Relaxed structures from a DFT study of these cases:
- a regular Si-Si bond with added 2 H near the interface of nitrided SiO2 on Si(001)
- a regular Si-Si bond near the interface of nitrided SiO2 on Si(001)

They can include metastable forms and reference structures, such as a clean host or a free molecule. Learned potentials proposed many of the starting structures, and made any amorphous part.

A periodic cell (H7N9O79Si169, charge +2), relaxed in r2SCAN:
264
Lattice="12.1738 0 0 0 12.1738 0 0.1774 0.0424 29.7856" pbc="T T T"
O 0.748 5.771 0.13
O 4.861 9.844 0.17
O 7.216 2.589 0.307
Si 10.694 11.717 0.336
Si 1.609 0.284 0.369
Si 4.037 5.383 0.545
Si 8.764 3.047 0.554
O 1.292 3.414 0.643
Si 10.767 7.876 0.599
Si 6.357 10.363 0.611
Si 5.782 1.91 0.664
Si 8.486 6.995 0.733
Si 3.416 9.275 0.724
Si 0.078 6.339 1.555
Si 9.792 1.258 1.731
Si 1.413 2.208 1.742
Si 10.943 9.872 1.81
Si 4.856 3.664 1.894
Si 8.614 4.961 1.883
Si 3.761 7.286 1.872
Si 7.349 8.645 1.905
Si 6.103 0.034 2.002
Si 2.417 10.933 1.966
Si 11.644 1.839 3.093
Si 10.565 5.436 3.084
Si 1.843 6.751 3.118
Si 8.028 0.613 3.21
Si 3.083 2.968 3.242
Si 6.74 4.319 3.189
Si 5.559 7.915 3.24
Si 9.166 9.283 3.244
Si 0.595 10.298 3.243
Si 4.239 11.637 3.295
Si 9.859 7.322 4.435
Si 0.036 0.024 4.521
Si 7.382 2.471 4.522
Si 11.06 3.644 4.515
Si 2.435 4.88 4.478
Si 6.152 6.1 4.592
Si 1.254 8.501 4.58
Si 4.899 9.757 4.562
Si 3.703 1.245 4.678
Si 8.579 11.027 4.654
Si 1.839 0.621 5.939
Si 5.578 1.855 5.934
Si 9.21 3.075 5.877
Si 0.669 4.271 5.903
Si 4.275 5.485 5.871
Si 8.032 6.716 5.856
Si 11.602 7.914 5.907
Si 3.088 9.129 5.918
Si 6.723 10.378 5.93
Si 10.431 11.611 5.949
Si 8.604 4.9 7.248
Si 7.379 8.529 7.235
Si 6.142 0.023 7.297
Si 9.808 1.266 7.274
Si 1.269 2.463 7.286
Si 4.919 3.681 7.259
Si 0.047 6.095 7.259
Si 3.698 7.298 7.266
Si 11.021 9.751 7.271
Si 2.476 10.959 7.266
Si 7.988 0.629 8.623
Si 11.621 1.868 8.642
Si 3.106 3.06 8.635
Si 6.753 4.3 8.6
Si 10.412 5.505 8.629
Si 1.87 6.697 8.626
Si 5.548 7.914 8.6
Si 9.183 9.147 8.616
Si 0.674 10.343 8.631
Si 4.299 11.58 8.626
Si 0.069 0.013 9.961
Si 3.696 1.224 9.989
Si 7.371 2.465 9.952
Si 11.032 3.699 9.995
Si 2.499 4.889 10.003
Si 6.141 6.108 9.988
Si 9.785 7.325 9.989
Si 1.274 8.521 9.993
Si 4.918 9.742 9.965
Si 8.579 10.967 9.978
Si 5.546 1.843 11.298
Si 9.192 3.103 11.312
Si 11.614 7.933 11.344
Si 3.103 9.115 11.349
Si 6.739 10.364 11.323
Si 10.426 11.57 11.305
Si 1.869 0.612 11.354
Si 0.684 4.266 11.37
Si 4.311 5.541 11.369
Si 7.966 6.692 11.352
Si 9.848 1.259 12.596
Si 4.955 3.676 12.632
Si 6.127 0.021 12.677
Si 1.294 2.427 12.741
Si 8.578 4.875 12.741
Si 12.243 6.115 12.694
Si 7.305 8.517 12.675
Si 11.009 9.767 12.707
Si 2.473 10.936 12.692
Si 3.708 7.358 12.8
Si 8.027 0.708 13.907
Si 3.188 3.051 14.01
Si 9.141 9.124 13.98
Si 4.282 11.559 14.038
Si 11.596 1.807 14.062
Si 6.713 4.264 14.063
Si 10.463 5.452 14.054
Si 1.834 6.713 14.121
Si 0.662 10.322 14.1
Si 5.558 7.974 14.169
Si 8.434 11.011 15.232
Si 9.764 7.294 15.343
Si 3.752 1.226 15.381
Si 7.35 2.41 15.375
Si 2.539 4.834 15.363
Si 11.069 3.628 15.457
Si 6.145 6.061 15.47
Si 4.948 9.866 15.537
Si 12.25 12.167 15.464
Si 1.214 8.532 15.569
H 8.581 4.963 16.383
Si 10.365 11.187 16.467
Si 9.016 3.537 16.575
Si 1.87 0.91 16.75
Si 5.74 1.274 16.651
Si 0.889 3.877 16.697
Si 4.177 5.817 16.727
Si 7.922 6.945 16.714
H 10.795 9.613 16.7
Si 6.592 11.207 16.683
Si 11.405 8.029 16.827
Si 3.202 8.884 16.816
O 3.701 7.349 17.045
O 7.271 8.489 17.011
O 1.337 2.384 17.264
H 5.579 1.789 18.037
O 0.72 4.895 17.956
O 2.3 12.149 18.028
O 9.027 3.417 18.216
O 4.251 5.159 18.223
N 7.278 10.793 18.319
N 10.111 11.44 18.279
H 10.56 0.175 18.44
O 0.437 10.418 18.44
Si 7.074 9.085 18.516
N 3.042 9.49 18.455
Si 1.999 10.782 18.846
Si 8.407 6.663 19.013
O 5.599 8.777 19.043
Si 8.447 11.717 19.106
O 8.302 1.15 19.18
Si 11.173 7.456 19.27
O 8.162 8.267 19.414
Si 11.319 10.496 19.388
Si 8.394 2.755 19.544
Si 0.851 5.232 19.532
O 7.157 5.8 19.542
Si 4.103 8.746 19.633
Si 3.829 5.592 19.737
N 9.956 6.206 19.674
O 0.436 6.811 19.682
O 6.899 3.254 19.944
O 3.754 7.198 19.946
O 2.349 5.001 20.068
N 10.961 8.988 20.127
O 11.894 4.359 20.289
O 1.964 11.014 20.438
O 11.346 11.711 20.457
Si 6.547 4.721 20.581
O 8.774 11.194 20.593
Si 10.38 4.797 20.729
O 4.95 4.917 20.689
N 9.408 3.302 20.832
O 4.063 9.635 20.987
Si 10.068 11.683 21.489
Si 2.928 10.575 21.676
Si 10.708 8.975 21.887
O 7.35 5.01 21.954
O 9.813 0.914 22.115
O 10.502 5.351 22.258
O 9.402 8.15 22.305
O 3.47 11.951 22.307
Si 9.292 2.421 22.362
O 10.438 10.479 22.457
O 12.038 8.465 22.632
O 2.167 9.687 22.77
O 7.822 2.248 23.041
O 5.838 0.505 23.097
O 10.372 3.024 23.374
Si 7.028 5.639 23.417
O 5.436 5.481 23.473
Si 4.297 0.324 23.578
O 0.424 4.434 23.611
Si 10.994 4.502 23.565
O 7.375 7.216 23.566
Si 0.963 9.101 23.659
Si 8.686 8.15 23.786
Si 6.972 1.23 24.009
O 2.887 5.239 24.017
O 3.848 1.779 24.162
O 8.368 9.654 24.314
O 7.798 4.781 24.549
O 7.935 0.083 24.561
O 1.444 7.905 24.619
O 0.372 10.283 24.567
Si 1.568 4.632 24.73
Si 4.361 5.423 24.653
H 9.593 7.504 24.725
O 4.131 11.39 24.743
O 10.371 5.06 24.937
O 10.288 11.434 25.08
Si 8.729 10.998 25.17
O 6.175 1.955 25.253
Si 4.615 2.459 25.456
O 4.65 4.08 25.513
O 4.522 6.792 25.493
O 1.871 3.283 25.554
Si 8.975 4.643 25.666
Si 11.664 10.921 25.753
O 1.071 5.64 25.867
O 5.351 9.389 25.886
Si 0.889 7.213 25.981
Si 4.341 10.644 26.149
O 11.492 7.454 26.219
O 9.057 3.138 26.25
Si 5.26 7.864 26.463
O 0.357 12.062 26.488
O 2.962 9.986 26.711
O 8.357 10.766 26.716
O 6.741 7.363 26.787
N 3.761 2.036 26.907
O 8.708 5.65 26.875
O 11.26 9.885 26.915
Si 2.28 2.929 27.086
O 4.841 11.738 27.249
O 1.691 7.755 27.256
O 9.209 8.201 27.26
Si 10.807 8.406 27.328
O 10.788 1.478 27.474
Si 8.139 7.016 27.498
Si 9.39 2.263 27.586
Si 2.86 8.727 27.741
Si 12.237 0.845 27.768
H 7.258 1.352 27.807
O 1.143 2.026 27.752
O 4.293 7.951 27.764
N 8.224 1.051 27.852
O 2.336 4.249 28.047
Si 4.202 0.836 28.053
Si 8.434 11.554 28.133
O 9.536 3.313 28.831
O 11.345 8.085 28.802
O 9.855 11.325 28.902
O 2.94 0.402 28.973
O 5.345 1.469 29.009
O 7.285 10.856 29.029
O 7.916 6.806 29.069
H 5.125 5.625 29.172
O 2.555 9.184 29.246
N 0.206 0.101 29.347
Si 2.093 4.703 29.603

A periodic cell (H7N9O79Si169, charge +2), relaxed in r2SCAN:
264
Lattice="12.1738 0 0 0 12.1738 0 0.1774 0.0424 29.7856" pbc="T T T"
O 0.739 5.752 0.144
O 4.855 9.842 0.19
O 7.211 2.573 0.335
Si 10.691 11.724 0.325
Si 1.607 0.272 0.357
Si 8.757 3.044 0.548
Si 4.025 5.378 0.54
O 1.292 3.39 0.638
Si 10.767 7.878 0.593
Si 6.353 10.365 0.604
Si 5.77 1.903 0.657
Si 8.481 6.994 0.72
Si 3.403 9.272 0.714
Si 0.072 6.334 1.56
Si 9.79 1.26 1.749
Si 1.408 2.203 1.753
Si 10.928 9.875 1.819
Si 4.849 3.668 1.909
Si 8.602 4.962 1.896
Si 3.747 7.279 1.884
Si 7.34 8.639 1.913
Si 6.092 0.032 2.021
Si 2.408 10.93 1.978
Si 11.639 1.839 3.105
Si 10.55 5.438 3.09
Si 1.827 6.756 3.127
Si 8.019 0.615 3.215
Si 6.732 4.318 3.197
Si 5.544 7.918 3.242
Si 9.152 9.286 3.248
Si 0.58 10.307 3.247
Si 3.078 2.97 3.252
Si 4.228 11.634 3.304
Si 12.197 0.029 4.548
Si 7.366 2.474 4.548
Si 11.048 3.649 4.532
Si 2.42 4.885 4.498
Si 9.845 7.321 4.457
Si 6.139 6.102 4.609
Si 1.24 8.504 4.596
Si 4.889 9.753 4.587
Si 3.687 1.248 4.697
Si 8.565 11.028 4.673
Si 9.201 3.078 5.893
Si 0.653 4.277 5.919
Si 4.262 5.49 5.886
Si 8.013 6.721 5.874
Si 11.585 7.924 5.923
Si 3.069 9.137 5.934
Si 6.71 10.385 5.949
Si 1.826 0.624 5.961
Si 5.564 1.854 5.953
Si 10.415 11.613 5.967
Si 6.125 0.025 7.325
Si 9.79 1.269 7.3
Si 1.249 2.47 7.309
Si 4.902 3.685 7.282
Si 8.588 4.903 7.271
Si 12.205 6.103 7.284
Si 3.68 7.304 7.289
Si 7.365 8.534 7.264
Si 11.003 9.755 7.3
Si 2.46 10.963 7.296
Si 7.971 0.633 8.647
Si 6.739 4.308 8.621
Si 1.851 6.71 8.647
Si 5.526 7.926 8.622
Si 9.166 9.155 8.645
Si 11.604 1.872 8.667
Si 3.085 3.069 8.652
Si 10.393 5.517 8.652
Si 0.653 10.351 8.66
Si 4.282 11.584 8.653
Si 12.219 0.02 9.996
Si 3.666 1.231 10.007
Si 7.35 2.467 9.974
Si 11.01 3.705 10.016
Si 2.483 4.9 10.018
Si 6.132 6.121 10.01
Si 9.77 7.336 10.021
Si 1.254 8.529 10.023
Si 4.899 9.747 9.999
Si 8.564 10.975 10.011
Si 5.516 1.853 11.306
Si 9.172 3.102 11.334
Si 10.404 11.578 11.348
Si 1.85 0.614 11.383
Si 0.671 4.279 11.385
Si 4.296 5.558 11.382
Si 7.947 6.719 11.388
Si 11.591 7.95 11.384
Si 3.075 9.133 11.382
Si 6.72 10.368 11.352
Si 9.82 1.268 12.639
Si 4.933 3.689 12.64
Si 6.091 0.036 12.678
Si 1.266 2.44 12.749
Si 8.56 4.881 12.745
Si 12.224 6.118 12.711
Si 7.318 8.55 12.73
Si 2.426 10.941 12.741
Si 3.696 7.367 12.814
Si 10.986 9.777 12.756
Si 7.974 0.693 13.92
Si 3.172 3.05 14.02
Si 4.26 11.566 14.049
Si 11.603 1.798 14.094
Si 6.693 4.278 14.072
Si 10.435 5.456 14.072
Si 1.822 6.73 14.142
Si 9.134 9.162 14.079
Si 5.537 7.997 14.193
Si 0.622 10.327 14.172
Si 8.487 11.077 15.298
Si 3.743 1.23 15.394
Si 7.33 2.424 15.368
Si 2.519 4.838 15.357
Si 9.781 7.287 15.361
Si 11.05 3.633 15.461
Si 6.142 6.082 15.472
Si 12.203 12.164 15.521
Si 1.168 8.505 15.594
Si 4.941 9.893 15.562
H 8.573 4.962 16.411
Si 9 3.527 16.591
Si 1.847 0.901 16.746
Si 5.733 1.289 16.66
Si 0.878 3.875 16.717
Si 4.161 5.823 16.734
Si 7.921 6.965 16.729
Si 6.596 11.222 16.723
Si 10.168 11.9 16.684
Si 3.169 8.89 16.819
H 9.785 1.167 16.857
Si 11.373 8.038 16.894
H 10.804 9.411 16.914
O 3.688 7.355 17.018
O 7.263 8.499 17.013
O 1.347 2.39 17.256
H 5.543 1.851 18.022
O 0.73 4.885 17.974
O 2.302 12.139 18.012
O 8.974 3.393 18.221
O 4.218 5.158 18.22
N 9.955 11.195 18.265
O 0.408 10.429 18.411
N 7.173 10.801 18.369
Si 7.037 9.088 18.527
N 3.002 9.481 18.454
Si 1.942 10.782 18.838
Si 8.395 6.659 19.029
O 5.553 8.714 19.01
Si 8.486 11.649 19.1
O 8.264 1.097 19.207
Si 11.18 7.432 19.272
Si 11.2 10.515 19.259
O 8.107 8.249 19.433
Si 8.376 2.686 19.547
O 7.147 5.763 19.514
Si 0.838 5.201 19.561
Si 4.067 8.727 19.62
Si 3.805 5.577 19.746
N 9.938 6.178 19.678
O 0.424 6.768 19.742
O 3.702 7.181 19.947
O 6.885 3.218 19.959
O 2.341 4.956 20.09
N 10.964 8.97 20.093
O 11.873 4.314 20.29
O 1.961 11.027 20.43
O 11.319 11.671 20.41
Si 6.541 4.694 20.56
O 8.734 11.172 20.633
Si 10.356 4.766 20.712
O 4.944 4.908 20.682
N 9.395 3.265 20.831
O 4.045 9.614 20.979
Si 10.073 11.654 21.452
Si 2.918 10.573 21.653
Si 10.73 8.976 21.83
O 7.339 5.002 21.939
O 9.831 0.873 22.139
O 10.484 5.324 22.248
Si 9.314 2.378 22.348
O 9.427 8.141 22.286
O 3.478 11.941 22.299
O 10.46 10.463 22.447
O 12.042 8.449 22.621
O 2.166 9.708 22.778
O 5.842 0.503 23.096
O 7.845 2.231 23.058
O 10.381 2.999 23.375
Si 7.033 5.638 23.392
Si 10.988 4.481 23.543
O 5.439 5.494 23.477
Si 4.3 0.322 23.559
O 0.422 4.434 23.605
O 7.394 7.209 23.556
Si 0.956 9.094 23.634
Si 8.714 8.141 23.751
Si 6.981 1.22 24.002
O 2.891 5.233 24.018
O 3.85 1.778 24.153
O 8.374 9.634 24.314
O 7.791 4.777 24.539
O 7.913 0.065 24.592
Si 4.365 5.418 24.649
O 1.45 7.905 24.611
O 0.368 10.257 24.581
Si 1.564 4.631 24.718
H 9.606 7.501 24.712
O 4.136 11.405 24.749
O 10.377 5.043 24.927
O 10.28 11.43 25.101
Si 8.723 10.978 25.159
O 6.179 1.946 25.256
Si 4.622 2.454 25.438
O 4.649 4.074 25.514
O 4.517 6.778 25.513
O 1.861 3.279 25.55
Si 8.974 4.642 25.639
Si 11.659 10.907 25.747
O 1.081 5.637 25.867
O 5.346 9.386 25.885
Si 0.897 7.212 25.963
Si 4.343 10.645 26.139
O 9.05 3.139 26.248
O 11.5 7.446 26.227
Si 5.259 7.861 26.462
O 0.349 12.054 26.49
O 2.962 9.995 26.715
O 8.348 10.743 26.718
O 6.74 7.37 26.806
N 3.761 2.031 26.899
O 8.709 5.644 26.862
O 11.263 9.887 26.935
Si 2.281 2.922 27.07
O 1.693 7.752 27.251
O 9.219 8.191 27.287
Si 10.817 8.402 27.326
O 4.845 11.728 27.26
O 10.793 1.492 27.5
Si 8.144 7.005 27.486
H 7.264 1.325 27.634
Si 9.386 2.264 27.57
Si 2.859 8.728 27.727
Si 12.239 0.844 27.755
N 8.218 1.049 27.831
O 1.155 2.014 27.758
O 4.295 7.96 27.771
Si 4.198 0.831 28.038
O 2.333 4.239 28.047
Si 8.426 11.552 28.112
O 9.52 3.307 28.832
O 11.358 8.084 28.808
O 9.84 11.345 28.91
O 2.943 0.392 28.978
O 5.326 1.469 29.016
O 7.283 10.862 29.035
O 7.921 6.78 29.065
H 5.125 5.627 29.18
O 2.549 9.184 29.241
N 0.205 0.1 29.351
Si 2.082 4.687 29.595

A periodic cell (H7N9O79Si169), relaxed in r2SCAN:
264
Lattice="12.1738 0 0 0 12.1738 0 0.1774 0.0424 29.7856" pbc="T T T"
O 0.746 5.767 0.131
O 4.861 9.848 0.169
O 7.215 2.593 0.303
Si 10.697 11.722 0.336
Si 1.612 0.288 0.37
Si 8.764 3.049 0.554
O 1.291 3.409 0.637
Si 4.034 5.385 0.55
Si 10.77 7.879 0.598
Si 6.359 10.366 0.611
Si 5.781 1.914 0.664
Si 8.488 6.996 0.729
Si 3.416 9.279 0.723
Si 0.075 6.338 1.559
Si 9.791 1.261 1.733
Si 1.412 2.21 1.747
Si 10.942 9.876 1.809
Si 4.854 3.666 1.899
Si 8.611 4.964 1.884
Si 3.756 7.291 1.875
Si 7.347 8.645 1.902
Si 6.102 0.038 2.001
Si 2.417 10.936 1.967
Si 11.642 1.845 3.098
Si 10.558 5.442 3.09
Si 1.838 6.758 3.123
Si 8.025 0.62 3.215
Si 3.079 2.975 3.248
Si 6.737 4.326 3.195
Si 5.556 7.921 3.242
Si 9.162 9.288 3.244
Si 0.593 10.305 3.246
Si 4.238 11.645 3.297
Si 9.852 7.331 4.442
Si 0.032 0.03 4.528
Si 7.377 2.478 4.53
Si 11.054 3.651 4.521
Si 2.429 4.887 4.485
Si 6.146 6.108 4.598
Si 1.248 8.509 4.585
Si 4.894 9.764 4.567
Si 3.699 1.251 4.684
Si 8.574 11.032 4.657
Si 1.834 0.628 5.948
Si 5.572 1.864 5.944
Si 9.204 3.084 5.887
Si 0.66 4.282 5.911
Si 4.268 5.494 5.881
Si 8.024 6.727 5.867
Si 11.595 7.924 5.915
Si 3.082 9.14 5.925
Si 6.718 10.386 5.938
Si 10.425 11.619 5.956
Si 7.372 8.541 7.25
Si 6.135 0.03 7.306
Si 9.8 1.273 7.284
Si 1.258 2.473 7.292
Si 4.913 3.692 7.27
Si 8.597 4.911 7.259
Si 12.211 6.106 7.27
Si 3.689 7.31 7.276
Si 11.014 9.761 7.282
Si 2.469 10.967 7.279
Si 7.979 0.635 8.635
Si 3.093 3.072 8.642
Si 6.747 4.316 8.615
Si 10.403 5.518 8.644
Si 1.859 6.714 8.637
Si 5.537 7.928 8.614
Si 9.177 9.16 8.633
Si 0.664 10.355 8.647
Si 4.292 11.588 8.639
Si 11.612 1.876 8.655
Si 12.228 0.023 9.981
Si 3.676 1.236 9.995
Si 7.361 2.473 9.96
Si 11.02 3.709 10.005
Si 2.49 4.905 10.007
Si 6.141 6.127 10.006
Si 9.78 7.34 10.009
Si 1.262 8.533 10.013
Si 4.909 9.752 9.987
Si 8.574 10.98 9.998
Si 5.525 1.856 11.297
Si 9.181 3.103 11.324
Si 6.733 10.37 11.344
Si 10.417 11.58 11.338
Si 1.857 0.617 11.373
Si 0.677 4.283 11.375
Si 4.302 5.56 11.375
Si 7.96 6.721 11.381
Si 11.602 7.953 11.373
Si 3.087 9.136 11.373
Si 9.831 1.271 12.628
Si 4.941 3.693 12.635
Si 6.103 0.04 12.669
Si 1.278 2.444 12.742
Si 8.572 4.882 12.741
Si 12.235 6.122 12.707
Si 7.329 8.551 12.727
Si 10.996 9.78 12.748
Si 2.437 10.943 12.732
Si 3.704 7.371 12.812
Si 7.987 0.695 13.912
Si 3.178 3.056 14.013
Si 4.271 11.568 14.042
Si 11.609 1.802 14.084
Si 6.701 4.281 14.063
Si 10.445 5.458 14.062
Si 1.83 6.732 14.132
Si 9.152 9.163 14.07
Si 5.552 7.997 14.183
Si 0.635 10.329 14.163
Si 8.499 11.079 15.29
Si 3.752 1.234 15.386
Si 7.339 2.427 15.361
Si 2.527 4.843 15.362
Si 9.788 7.286 15.36
Si 11.059 3.636 15.459
Si 6.145 6.078 15.475
Si 12.216 12.168 15.51
Si 1.184 8.51 15.591
Si 4.948 9.89 15.555
H 8.582 4.961 16.414
Si 5.742 1.286 16.649
Si 9.008 3.525 16.581
Si 1.856 0.908 16.737
Si 0.882 3.878 16.703
Si 4.17 5.825 16.722
Si 7.932 6.957 16.714
Si 6.609 11.219 16.707
Si 10.18 11.903 16.672
Si 3.183 8.89 16.808
H 9.799 1.17 16.859
Si 11.386 8.038 16.881
H 10.815 9.409 16.926
O 3.699 7.357 17.04
O 7.273 8.494 17.012
O 1.356 2.395 17.257
H 5.558 1.836 18.018
O 0.731 4.881 17.975
O 2.31 12.148 18.012
O 8.988 3.395 18.218
O 4.236 5.161 18.218
N 9.968 11.201 18.262
O 0.423 10.431 18.411
N 7.184 10.801 18.365
Si 7.051 9.088 18.52
N 3.017 9.488 18.451
Si 1.958 10.787 18.829
Si 8.407 6.66 19.012
O 5.572 8.716 19.022
Si 8.496 11.648 19.09
O 8.276 1.098 19.211
Si 11.212 10.517 19.249
Si 11.193 7.433 19.255
O 8.123 8.25 19.428
Si 8.387 2.688 19.538
O 7.16 5.771 19.522
Si 0.848 5.203 19.554
Si 4.079 8.73 19.612
Si 3.817 5.581 19.736
N 9.949 6.178 19.674
O 0.434 6.769 19.742
O 6.897 3.221 19.957
O 3.715 7.185 19.952
O 2.352 4.962 20.086
N 10.977 8.971 20.087
O 11.888 4.32 20.301
O 1.974 11.034 20.424
O 11.332 11.669 20.406
Si 6.551 4.697 20.556
O 8.744 11.173 20.626
Si 10.367 4.772 20.708
O 4.954 4.91 20.68
N 9.405 3.268 20.827
O 4.055 9.615 20.977
Si 10.082 11.653 21.442
Si 2.927 10.573 21.646
Si 10.739 8.977 21.82
O 7.345 4.995 21.941
O 9.845 0.873 22.131
O 10.488 5.324 22.25
Si 9.324 2.378 22.339
O 9.436 8.144 22.28
O 3.485 11.94 22.299
O 10.467 10.463 22.439
O 12.047 8.452 22.621
O 2.171 9.706 22.768
O 5.849 0.502 23.093
O 7.855 2.226 23.051
O 10.39 2.996 23.369
Si 7.044 5.638 23.392
Si 10.993 4.48 23.542
O 5.448 5.504 23.473
Si 4.308 0.318 23.561
O 0.428 4.434 23.606
O 7.411 7.208 23.554
Si 0.961 9.101 23.631
Si 8.73 8.143 23.749
Si 6.989 1.22 24
O 2.897 5.239 24.011
O 3.855 1.773 24.153
O 8.389 9.634 24.315
O 7.797 4.775 24.54
O 7.921 0.061 24.583
Si 4.372 5.424 24.645
O 1.456 7.913 24.608
O 0.38 10.271 24.572
Si 1.573 4.636 24.717
H 9.627 7.5 24.702
O 4.145 11.397 24.745
O 10.38 5.035 24.927
O 10.292 11.434 25.089
O 6.184 1.951 25.245
Si 8.736 10.981 25.161
Si 4.626 2.454 25.44
O 1.877 3.289 25.548
O 4.658 4.076 25.501
O 4.522 6.784 25.505
Si 8.978 4.635 25.646
Si 11.669 10.914 25.745
O 1.088 5.646 25.859
O 5.356 9.388 25.887
Si 0.903 7.221 25.963
Si 4.351 10.648 26.145
O 11.506 7.45 26.219
O 9.049 3.134 26.251
Si 5.266 7.862 26.463
O 0.358 12.057 26.488
O 2.971 9.993 26.712
O 8.367 10.75 26.716
O 6.746 7.363 26.793
N 3.767 2.037 26.897
O 8.714 5.645 26.858
O 11.269 9.883 26.918
Si 2.287 2.93 27.076
O 1.701 7.759 27.246
O 9.221 8.193 27.259
Si 10.819 8.402 27.324
O 4.847 11.739 27.253
O 10.793 1.483 27.476
Si 8.15 7.008 27.487
Si 9.39 2.261 27.582
O 1.148 2.025 27.74
Si 2.866 8.731 27.736
Si 12.241 0.844 27.763
N 8.228 1.043 27.849
H 7.262 1.339 27.777
O 4.3 7.957 27.766
Si 4.205 0.84 28.048
O 2.341 4.245 28.047
Si 8.44 11.545 28.125
O 9.535 3.31 28.83
O 11.352 8.082 28.801
O 9.859 11.327 28.901
O 2.943 0.409 28.971
O 5.344 1.477 29.007
O 7.291 10.852 29.028
O 7.93 6.794 29.06
H 5.119 5.628 29.175
O 2.558 9.187 29.242
N 0.209 0.106 29.345
Si 2.092 4.7 29.603
